Relaxed structures: Fm-3m NbN(100) on Imma Zn2SnO4(001) [spinel (100)]

4 cells of NbN(100) on 1 of Zn2SnO4(001), with [01-1] along [100]; the film is strained by +0.1% and −3.9% in the plane and +0.9% along its normal. The learned potential PET-MAD placed the film on the substrate, for up to three pairs of terminations. DFT then relaxed up to 6 Å on each side of the interface, with the rest of the substrate held and the rest of the film rigid, and the same atoms of each slab alone.

The strained slab of Fm-3m NbN(100) alone (24 N and 24 Nb atoms), relaxed in r2SCAN+rVV10:
48
Lattice="5.9844 0 0 0 6.236 0 0 0 25.6" pbc="T T F"
N 1.578 1.602 7.105
N 4.592 1.587 7.104
N 1.599 4.705 7.104
N 4.57 4.72 7.105
Nb 0.102 0.023 7.441
Nb 3.076 0.048 7.441
Nb 3.094 3.142 7.441
Nb 0.083 3.165 7.441
Nb 1.722 1.601 9.44
Nb 4.449 1.591 9.437
Nb 1.457 4.709 9.437
Nb 4.714 4.718 9.441
N 0.092 0.179 9.524
N 0.094 3.013 9.525
N 3.084 3.297 9.524
N 3.086 6.131 9.525
N 4.577 1.458 11.658
N 1.593 1.732 11.659
N 1.585 4.576 11.658
N 4.585 4.85 11.66
Nb 0.232 0.041 11.76
Nb 2.946 0.031 11.764
Nb 5.938 3.149 11.764
Nb 3.224 3.158 11.76
N 0.098 0.037 13.908
N 3.091 0.037 13.908
Nb 1.594 1.596 13.908
Nb 4.587 1.596 13.908
N 0.098 3.155 13.908
N 3.091 3.155 13.908
Nb 1.594 4.714 13.908
Nb 4.587 4.714 13.908
N 1.596 1.597 16.081
N 4.589 1.597 16.081
N 1.596 4.715 16.081
N 4.589 4.715 16.081
Nb 0.099 0.038 16.288
Nb 3.091 0.038 16.288
Nb 0.099 3.156 16.288
Nb 3.091 3.156 16.288
Nb 1.602 1.591 18.222
Nb 4.595 1.591 18.222
Nb 1.602 4.709 18.222
Nb 4.595 4.709 18.222
N 0.107 0.033 18.512
N 3.099 0.033 18.512
N 0.107 3.151 18.512
N 3.099 3.151 18.512

The interface (24 N, 24 Nb, 48 O, 12 Sn and 24 Zn atoms), relaxed in r2SCAN+rVV10:
132
Lattice="5.9844 0 0 0 6.236 0 0 0 51.2" pbc="T T F"
O 1.316 1.557 6.934
O 4.663 1.557 6.933
O 1.336 4.676 6.872
O 4.644 4.676 6.868
Sn 5.982 3.121 7.081
Sn 5.983 6.23 7.08
Zn 2.992 4.674 8.049
O 5.979 0.104 9.087
Zn 1.52 1.557 9.08
Zn 4.455 1.558 9.075
O 5.981 3.012 9.087
O 2.989 0.082 9.201
O 2.988 3.032 9.203
Zn -0.001 4.676 10.113
O 1.601 1.558 11.247
O 4.383 1.558 11.249
Sn 2.993 3.117 11.253
O 1.602 4.675 11.293
O 4.38 4.677 11.293
Sn 2.992 6.235 11.253
Zn 0 1.559 12.477
O 2.992 3.224 13.293
O 2.992 6.13 13.293
Zn 1.496 4.677 13.419
Zn 4.488 4.677 13.419
O 0 3.224 13.546
O 0 6.13 13.546
Zn 2.992 1.559 14.363
Sn 0 0 15.584
O 1.399 1.559 15.59
O 4.585 1.559 15.59
Sn 0 3.118 15.584
O 1.399 4.677 15.579
O 4.585 4.677 15.579
Zn 2.992 4.677 16.806
O 0 0.106 17.622
O 0 3.013 17.622
Zn 1.496 1.559 17.749
Zn 4.488 1.559 17.749
O 2.992 0.106 17.876
O 2.992 3.013 17.876
Zn 0 4.677 18.692
Sn 2.992 0 19.914
O 1.593 1.559 19.909
O 4.391 1.559 19.909
Sn 2.992 3.118 19.914
O 1.593 4.677 19.92
O 4.391 4.677 19.92
Zn 0 1.559 21.136
O 2.992 3.224 21.952
O 2.992 6.13 21.952
Zn 1.496 4.677 22.079
Zn 4.488 4.677 22.079
O 0 3.224 22.206
O 0 6.13 22.206
Zn 2.992 1.559 23.022
Sn 0 0 24.244
O 1.399 1.559 24.25
O 4.585 1.559 24.25
Sn 0 3.118 24.244
O 1.399 4.677 24.238
O 4.585 4.677 24.238
Zn 2.992 4.677 25.466
O 0.013 0.118 26.299
O 0.014 3 26.299
Zn 1.516 1.559 26.359
Zn 4.491 1.559 26.38
O 2.981 0.112 26.556
O 2.98 3.006 26.557
Zn 0.033 4.677 27.331
O 4.368 1.559 28.547
Sn 3.015 3.144 28.579
O 1.608 4.677 28.617
O 4.44 4.676 28.622
Sn 3.015 6.209 28.578
O 1.649 1.558 28.814
Zn 5.722 1.56 29.891
O 3.067 3.253 30.685
Zn 4.706 4.678 30.719
O 3.068 6.101 30.684
Zn 1.483 4.677 30.759
Zn 2.054 1.558 30.941
O 0.121 3.16 30.939
O 0.122 6.196 30.938
N 1.637 1.559 32.889
N 4.581 1.562 32.909
N 1.615 4.678 32.92
N 4.618 4.677 32.87
Nb 0.089 0.035 33.119
Nb 0.092 3.086 33.118
Nb 3.148 3.144 33.175
Nb 3.151 6.211 33.176
Nb 1.596 1.544 35.132
Nb 1.622 4.696 35.146
Nb 4.607 4.661 35.133
Nb 4.631 1.577 35.153
N 3.127 0.016 35.368
N 0.136 3.132 35.377
N 3.101 3.105 35.366
N 0.107 6.225 35.38
N 1.617 1.451 37.434
N 4.609 4.57 37.434
N 1.619 4.809 37.45
N 4.611 1.689 37.453
Nb 3.246 0.011 37.613
Nb 5.974 0.008 37.61
Nb 0.256 3.129 37.606
Nb 2.982 3.127 37.609
N 0.12 0.004 39.736
N 3.112 0.004 39.736
Nb 1.616 1.563 39.736
Nb 4.609 1.563 39.736
N 0.12 3.122 39.736
N 3.112 3.122 39.736
Nb 1.616 4.681 39.736
Nb 4.609 4.681 39.736
N 1.618 1.565 41.909
N 4.611 1.565 41.909
N 1.618 4.683 41.909
N 4.611 4.683 41.909
Nb 0.121 0.005 42.116
Nb 3.114 0.005 42.116
Nb 0.121 3.123 42.116
Nb 3.114 3.123 42.116
Nb 1.624 1.558 44.049
Nb 4.617 1.558 44.049
Nb 1.624 4.676 44.049
Nb 4.617 4.676 44.049
N 0.129 0.001 44.34
N 3.121 0.001 44.34
N 0.129 3.119 44.34
N 3.121 3.119 44.34
